Relaxed crystal structures

HgSn2Bi2 (I4/mmm), relaxed in r2SCAN+rVV10:
{"group": "I4/mmm", "cell": {"a": 5, "c": 13.978}, "sites": [["Hg", "2a", 0, 0, 0], ["Sn", "4d", 0, 0.5, 0.25], ["Bi", "4e", 0, 0, 0.3779]]}

Sr2SnBi2 (Cmc21), relaxed in r2SCAN+rVV10:
{"group": "Cmc2_1", "cell": {"a": 4.588, "b": 21.786, "c": 7.178}, "sites": [["Sr", "4a", 0, 0.3084, 0.47], ["Sr", "4a", 0, 0.4643, 0.138], ["Sn", "4a", 0, 0.1082, 0.3618], ["Bi", "4a", 0, 0.0763, -0.0362], ["Bi", "4a", 0, 0.3085, -0.0398]]}

Sr2SnBi2 (Cmc21), relaxed in LDA:
{"group": "Cmc2_1", "cell": {"a": 4.553, "b": 21.166, "c": 7.015}, "sites": [["Sr", "4a", 0, 0.308, 0.47], ["Sr", "4a", 0, 0.4654, 0.1334], ["Sn", "4a", 0, 0.1068, 0.3607], ["Bi", "4a", 0, 0.0766, -0.0455], ["Bi", "4a", 0, 0.3084, -0.039]]}

BaPb2Bi2 (I4/mmm), relaxed in r2SCAN+rVV10:
{"group": "I4/mmm", "cell": {"a": 4.781, "c": 15.932}, "sites": [["Ba", "2a", 0, 0, 0], ["Pb", "4d", 0, 0.5, 0.25], ["Bi", "4e", 0, 0, 0.4019]]}

CsPt2Bi2 (C2/m), relaxed in r2SCAN+rVV10:
{"group": "C2/m", "cell": {"a": 13.189, "b": 4.619, "c": 5.199, "beta": 107.38}, "sites": [["Cs", "2a", 0, 0, 0], ["Pt", "4i", 0.2481, 0, 0.8415], ["Bi", "4i", 0.334, 0, 0.4117]]}

CsPt2Bi2 (I4/mmm), relaxed in r2SCAN+rVV10:
{"group": "I4/mmm", "cell": {"a": 4.835, "c": 12.97}, "sites": [["Cs", "2a", 0, 0, 0], ["Pt", "4d", 0, 0.5, 0.25], ["Bi", "4e", 0, 0, 0.3459]]}

CsSn2Bi2 (I4/mmm), relaxed in r2SCAN+rVV10:
{"group": "I4/mmm", "cell": {"a": 5.446, "c": 13.068}, "sites": [["Cs", "2a", 0, 0, 0], ["Sn", "4d", 0, 0.5, 0.25], ["Bi", "4e", 0, 0, 0.3616]]}
